Relaxed surfaces of PtAlSi (F-43m)

Miller indices refer to the conventional cell with roughly a = 5.8 Å. A slab's termination, or an adsorbate's site, needn't be the most stable one. Unless it was free, the lattice is the bulk crystal's, which may come from another functional.

A (111) slab (3 Al, 3 Pt and 3 Si atoms), relaxed in r2SCAN with the first 5 atoms held:
9
Lattice="4.1003 0 0 -2.0501 3.5509 0 0 0 22.5896" pbc="T T F"
Al 2.05 1.184 6.009
Pt 0 0 6.731
Si 0 2.367 7.517
Al 0 0 9.208
Pt 0 2.367 10.045
Si 2.05 1.184 10.91
Al 0 2.367 12.564
Pt 2.05 1.184 13.389
Si 0 0 14.049

A (111) slab with H added as an adsorbate (9 Al, 1 H, 9 Pt and 9 Si atoms), relaxed in r2SCAN with the first 15 atoms held:
28
Lattice="0 7.1019 0 -6.1504 3.5509 0 0 0 22.5896" pbc="T T F"
Si 0 0 6.064
Si -2.05 3.551 6.064
Si -4.1 7.102 6.064
Pt -2.05 1.184 6.72
Pt -4.1 4.735 6.72
Pt 0 4.735 6.72
Al -4.1 2.367 7.534
Al 0 2.367 7.534
Al -2.05 5.918 7.534
Si -2.05 1.184 9.208
Si -4.1 4.735 9.208
Si 0 4.735 9.208
Pt -4.1 2.367 10.045
Pt 0 2.367 10.045
Pt -2.05 5.918 10.045
Al -2.048 3.551 10.791
Al -4.099 7.104 10.791
Al -0.003 7.1 10.91
Si -0.009 2.36 12.536
Si -2.015 5.938 12.543
Si -4.111 9.465 12.536
Pt -2.063 3.553 13.292
Pt -4.105 7.089 13.292
Pt -0.022 7.089 13.505
Al -0.006 4.684 14.002
Al -4.067 4.754 14.043
Al -2.096 8.305 14.002
H -5.448 3.956 15.021

A (111) slab with H added as an adsorbate (9 Al, 1 H, 9 Pt and 9 Si atoms), relaxed in r2SCAN with the first 15 atoms held:
28
Lattice="0 7.1019 0 -6.1504 3.5509 0 0 0 22.5896" pbc="T T F"
Al -2.05 1.184 6.009
Al -4.1 4.735 6.009
Al 0 4.735 6.009
Pt 0 0 6.731
Pt -2.05 3.551 6.731
Pt -4.1 7.102 6.731
Si -4.1 2.367 7.517
Si 0 2.367 7.517
Si -2.05 5.918 7.517
Al 0 0 9.208
Al -2.05 3.551 9.208
Al -4.1 7.102 9.208
Pt -4.1 2.367 10.045
Pt 0 2.367 10.045
Pt -2.05 5.918 10.045
Si -2.051 1.184 10.804
Si -4.1 4.735 10.804
Si 0 4.734 10.804
Al 0 2.327 12.565
Al -4.135 2.388 12.565
Al -2.015 5.939 12.565
Pt -2.078 1.2 13.305
Pt 0 4.702 13.305
Pt -4.072 4.751 13.305
Si -2.05 3.551 13.912
Si -4.1 7.102 13.912
Si 0 0 14.055
H 0 0 15.544

A (111) slab with H added as an adsorbate (9 Al, 1 H, 9 Pt and 9 Si atoms), relaxed in r2SCAN with the first 15 atoms held:
28
Lattice="0 7.1019 0 -6.1504 3.5509 0 0 0 22.5896" pbc="T T F"
Si 0 0 6.064
Si -2.05 3.551 6.064
Si -4.1 7.102 6.064
Pt -2.05 1.184 6.72
Pt -4.1 4.735 6.72
Pt 0 4.735 6.72
Al -4.1 2.367 7.534
Al 0 2.367 7.534
Al -2.05 5.918 7.534
Si -2.05 1.184 9.208
Si -4.1 4.735 9.208
Si 0 4.735 9.208
Pt -4.1 2.367 10.045
Pt 0 2.367 10.045
Pt -2.05 5.918 10.045
Al -2.049 3.55 10.728
Al -4.1 7.103 10.728
Al -0.001 7.101 10.728
Si -4.1 2.41 12.591
Si -6.112 5.896 12.591
Si -2.087 5.896 12.591
Pt -2.044 3.547 13.21
Pt -4.1 7.109 13.21
Pt -0.006 7.098 13.21
Al -2.05 1.183 13.824
Al 0 4.734 13.824
Al -4.1 4.734 14.147
H -4.101 4.735 15.739

A (111) slab with CO added as an adsorbate (9 Al, 1 C, 1 O, 9 Pt and 9 Si atoms), relaxed in r2SCAN with the first 15 atoms held:
29
Lattice="0 7.1019 0 -6.1504 3.5509 0 0 0 22.5896" pbc="T T F"
Si 0 0 6.064
Si -2.05 3.551 6.064
Si -4.1 7.102 6.064
Pt -2.05 1.184 6.72
Pt -4.1 4.735 6.72
Pt 0 4.735 6.72
Al -4.1 2.367 7.534
Al 0 2.367 7.534
Al -2.05 5.918 7.534
Si -2.05 1.184 9.208
Si -4.1 4.735 9.208
Si 0 4.735 9.208
Pt -4.1 2.367 10.045
Pt 0 2.367 10.045
Pt -2.05 5.918 10.045
Al -2.05 3.551 10.787
Al -4.1 7.102 10.787
Al -0.001 7.101 10.786
Si -4.102 2.373 12.566
Si -6.146 5.914 12.566
Si -2.056 5.914 12.564
Pt -2.048 3.547 13.281
Pt -4.102 7.106 13.281
Pt -0.006 7.098 13.279
Al -4.101 4.734 14.001
Al -0.001 4.734 13.967
Al -2.052 8.285 13.967
C -4.151 4.701 15.985
O -4.185 4.678 17.124

A (111) slab with CO added as an adsorbate (9 Al, 1 C, 1 O, 9 Pt and 9 Si atoms), relaxed in r2SCAN with the first 15 atoms held:
29
Lattice="0 7.1019 0 -6.1504 3.5509 0 0 0 22.5896" pbc="T T F"
Al -2.05 1.184 6.009
Al -4.1 4.735 6.009
Al 0 4.735 6.009
Pt 0 0 6.731
Pt -2.05 3.551 6.731
Pt -4.1 7.102 6.731
Si -4.1 2.367 7.517
Si 0 2.367 7.517
Si -2.05 5.918 7.517
Al 0 0 9.208
Al -2.05 3.551 9.208
Al -4.1 7.102 9.208
Pt -4.1 2.367 10.045
Pt 0 2.367 10.045
Pt -2.05 5.918 10.045
Si -2.047 1.182 10.829
Si -4.104 4.733 10.829
Si 0 4.738 10.829
Al -4.098 2.366 12.551
Al 0.001 2.369 12.551
Al -2.051 5.917 12.551
Pt -2.062 1.19 13.346
Pt -4.088 4.741 13.347
Pt 0 4.721 13.347
Si -2.05 3.551 13.943
Si -4.1 7.102 13.943
Si 0 0 13.958
C -0.007 7.105 15.783
O -0.014 7.107 16.928
